Relaxed structures: Pmmn CuTe(001) on Fm-3m NaI(100)

8 cells of CuTe(001) on 5 of NaI(100), with [100] along [001]; the film is strained by +0.1% and −0.1% in the plane and −0.4% along its normal. The learned potential PET-MAD placed the film on the substrate, for up to three pairs of terminations. DFT then relaxed up to 6 Å on each side of the interface, with the rest of the substrate held and the rest of the film rigid, and the same atoms of each slab alone.

The interface (32 Cu, 30 I, 30 Na and 32 Te atoms), relaxed in r2SCAN+rVV10:
124
Lattice="4.512 4.512 0 -13.5359 9.0239 0 0 0 44.8" pbc="T T F"
I -4.506 4.511 7.213
I 0.006 4.511 7.213
I -13.53 9.023 7.213
I -9.018 9.023 7.213
I -4.506 9.023 7.213
Na -2.249 2.256 7.386
Na -6.761 6.768 7.386
Na -2.249 6.768 7.386
Na -11.272 11.28 7.386
Na -6.761 11.28 7.386
Na -4.5 4.517 10.423
Na 0.012 4.517 10.423
Na -13.524 9.028 10.423
Na -9.012 9.028 10.423
Na -4.5 9.028 10.423
I -2.253 2.257 10.489
I 2.259 2.257 10.489
I -6.765 6.769 10.489
I -2.253 6.769 10.489
I -6.765 11.281 10.489
I 0 0 13.646
Na -2.256 2.256 13.646
Na 2.256 2.256 13.646
I -4.512 4.512 13.646
I 0 4.512 13.646
Na -6.768 6.768 13.646
Na -2.256 6.768 13.646
I -9.024 9.024 13.646
I -4.512 9.024 13.646
Na -6.768 11.28 13.646
Na 0 0 16.836
I -2.256 2.256 16.836
I 2.256 2.256 16.836
Na -4.512 4.512 16.836
Na 0 4.512 16.836
I -6.768 6.768 16.836
I -2.256 6.768 16.836
Na -9.024 9.024 16.836
Na -4.512 9.024 16.836
I -6.768 11.28 16.836
Na -2.265 2.255 19.999
Na 2.244 2.26 20.021
I -4.53 4.52 20.001
I -0.011 4.513 19.98
Na -2.263 6.765 20.029
I -9.027 9.019 20.024
I -4.526 9.03 20.029
I -9.026 13.529 19.997
Na -6.774 6.767 20.068
Na -6.78 11.284 20.063
I -2.272 2.253 23.139
Na -4.519 4.502 23.141
Na -0.017 4.511 23.12
Na 4.484 4.524 23.139
I 2.216 2.279 23.187
I -2.249 6.742 23.206
Na -9.046 9.032 23.159
Na -4.526 9.023 23.165
I -6.77 6.754 23.305
I -6.805 11.302 23.292
Te -1.224 3.405 26.846
Te 1.027 5.657 26.844
Te -11.937 9.598 26.849
Te -9.676 11.855 26.85
Te -4.051 6.228 26.852
Te -9.12 6.783 26.855
Te -1.795 8.486 26.852
Te -6.864 9.042 26.855
Cu 0.182 1.986 28.488
Cu 2.445 4.249 28.487
Cu -2.639 4.812 28.492
Cu -7.71 5.381 28.505
Cu -0.381 7.069 28.49
Cu -5.462 7.627 28.503
Cu -10.526 8.196 28.5
Cu -8.278 10.445 28.502
Cu -2.354 2.273 29.019
Cu -0.098 4.529 29.005
Cu -5.177 5.092 29.018
Cu -2.916 7.351 29.023
Cu -7.992 7.913 29.027
Cu -5.74 10.168 29.024
Cu -10.815 10.733 29.021
Cu -8.555 12.986 29.013
Te -0.943 0.862 30.658
Te 1.309 3.122 30.656
Te -3.763 3.683 30.66
Te -1.505 5.937 30.659
Te -6.582 6.503 30.673
Te -4.328 8.759 30.665
Te -9.406 9.324 30.668
Te -7.149 11.581 30.666
Te -1.223 3.402 33.907
Te 1.033 5.658 33.907
Te -4.043 6.222 33.907
Te -9.119 6.786 33.907
Te -1.787 8.478 33.907
Te -6.863 9.042 33.907
Te -11.939 9.606 33.907
Te -9.683 11.862 33.907
Cu 0.199 2 35.559
Cu 2.455 4.256 35.559
Cu -2.621 4.82 35.559
Cu -7.697 5.384 35.559
Cu -0.365 7.076 35.559
Cu -5.441 7.64 35.559
Cu -10.517 8.204 35.559
Cu -8.261 10.46 35.559
Cu -2.345 2.275 36.083
Cu -0.089 4.531 36.083
Cu -5.165 5.095 36.083
Cu -2.909 7.351 36.083
Cu -7.985 7.915 36.083
Cu -5.729 10.171 36.083
Cu -10.805 10.735 36.083
Cu -8.549 12.991 36.083
Te -0.943 0.862 37.742
Te 1.313 3.118 37.742
Te -3.763 3.682 37.742
Te -1.507 5.938 37.742
Te -6.583 6.502 37.742
Te -4.327 8.758 37.742
Te -9.403 9.322 37.742
Te -7.147 11.578 37.742

The strained slab of Pmmn CuTe(001) alone (32 Cu and 32 Te atoms), relaxed in r2SCAN+rVV10:
64
Lattice="4.512 4.512 0 -13.5359 9.0239 0 0 0 24" pbc="T T F"
Te -1.227 3.408 6.614
Te 1.029 5.664 6.614
Te -4.047 6.228 6.614
Te -9.123 6.792 6.614
Te -1.791 8.484 6.614
Te -6.867 9.048 6.614
Te -11.943 9.612 6.614
Te -9.687 11.868 6.614
Cu 0.183 1.998 8.259
Cu 2.439 4.254 8.259
Cu -2.637 4.818 8.259
Cu -7.713 5.382 8.259
Cu -0.381 7.074 8.259
Cu -5.457 7.638 8.259
Cu -10.533 8.202 8.259
Cu -8.277 10.458 8.259
Cu -2.355 2.28 8.783
Cu -0.099 4.536 8.783
Cu -5.175 5.1 8.783
Cu -2.919 7.356 8.783
Cu -7.995 7.92 8.783
Cu -5.739 10.176 8.783
Cu -10.815 10.74 8.783
Cu -8.559 12.996 8.783
Te -0.946 0.87 10.422
Te 1.31 3.126 10.422
Te -3.766 3.689 10.422
Te -1.51 5.946 10.422
Te -6.586 6.51 10.422
Te -4.33 8.765 10.422
Te -9.406 9.329 10.422
Te -7.15 11.585 10.422
Te -1.235 3.407 13.542
Te 1.021 5.663 13.542
Te -4.055 6.227 13.542
Te -9.131 6.791 13.542
Te -1.799 8.483 13.542
Te -6.875 9.047 13.542
Te -11.951 9.611 13.542
Te -9.695 11.867 13.542
Cu 0.187 2.005 15.193
Cu 2.443 4.261 15.193
Cu -2.633 4.825 15.193
Cu -7.709 5.389 15.193
Cu -0.377 7.081 15.193
Cu -5.453 7.645 15.193
Cu -10.529 8.209 15.193
Cu -8.273 10.465 15.193
Cu -2.357 2.28 15.717
Cu -0.102 4.536 15.717
Cu -5.178 5.1 15.717
Cu -2.922 7.356 15.717
Cu -7.997 7.92 15.717
Cu -5.741 10.176 15.717
Cu -10.818 10.74 15.717
Cu -8.562 12.996 15.717
Te -0.955 0.867 17.377
Te 1.301 3.123 17.377
Te -3.775 3.687 17.377
Te -1.519 5.943 17.377
Te -6.595 6.507 17.377
Te -4.339 8.763 17.377
Te -9.415 9.327 17.377
Te -7.159 11.583 17.377
